Relaxed point defects in RhZn (Pm-3m)

Each is one defect in a periodic cell, named by the atoms that it adds and removes. Nearby atoms may have rearranged, and its site needn't be the most stable one. Unless it was free, the lattice is the bulk crystal's, which may come from another functional.

One interstitial H atom (HRh32Zn32), relaxed in r2SCAN with the lattice free:
65
Lattice="-5.98 -5.9811 -5.9892 -5.98 -5.9811 5.9892 -5.98 5.9811 5.9892" pbc="T T T"
Rh -5.97 -3.011 -3.01
Zn -7.473 -4.496 -1.509
Zn -4.498 -1.507 -1.493
Zn -4.526 -4.496 -1.403
Rh -8.968 -5.994 -0.018
Rh -5.998 -6 0.006
Rh -8.968 -2.999 -0.018
Rh -5.998 -2.993 0.006
Rh -2.988 -0.013 -0.013
Zn -10.506 -10.477 1.372
Zn -13.446 -7.492 1.491
Zn -10.478 -7.488 1.462
Zn -10.457 -4.496 1.48
Zn -7.492 -4.496 1.496
Zn -13.446 -1.501 1.491
Zn -10.478 -1.505 1.462
Zn -7.469 -1.506 1.475
Zn -4.487 -1.499 1.486
Rh -8.964 -8.931 2.979
Rh -11.949 -5.993 2.979
Rh -8.981 -6.013 2.979
Rh -11.949 -3 2.979
Rh -8.981 -2.98 2.979
Rh -5.982 -3.001 2.979
Rh -8.964 -0.061 2.979
Rh -11.95 0 2.979
Rh -5.98 -0.005 2.979
Rh -2.986 -0.006 2.979
H -9.57 1.485 2.979
Rh -5.98 2.974 2.979
Rh -2.986 2.976 2.979
Zn -13.446 -7.492 4.467
Zn -13.451 -4.496 4.466
Zn -10.457 -4.496 4.478
Zn -7.492 -4.496 4.462
Zn -13.446 -1.501 4.467
Zn -10.478 -1.505 4.496
Zn -7.469 -1.506 4.483
Zn -4.487 -1.499 4.472
Zn -7.471 1.485 4.485
Zn -4.483 1.485 4.479
Zn -7.469 4.476 4.483
Rh -14.941 -6 5.955
Rh -11.962 -5.987 5.972
Rh -5.998 -6 5.952
Rh -14.941 -2.993 5.955
Rh -11.962 -3.006 5.972
Rh -8.968 -2.999 5.977
Rh -5.998 -2.993 5.952
Rh -8.961 -0.019 5.992
Rh -5.982 -0.006 5.976
Rh -8.961 2.988 5.992
Rh -5.982 2.975 5.976
Zn -13.451 -4.496 7.462
Zn -10.463 -4.496 7.469
Zn -7.473 -4.496 7.467
Zn -13.449 -1.505 7.464
Zn -10.467 -1.512 7.475
Zn -10.466 1.485 7.477
Zn -7.471 1.485 7.482
Rh -11.962 -0.01 8.968
Rh -8.97 -0.016 8.968
Rh -8.97 2.985 8.968
Zn -10.467 -1.512 10.461
Zn -10.466 1.485 10.459
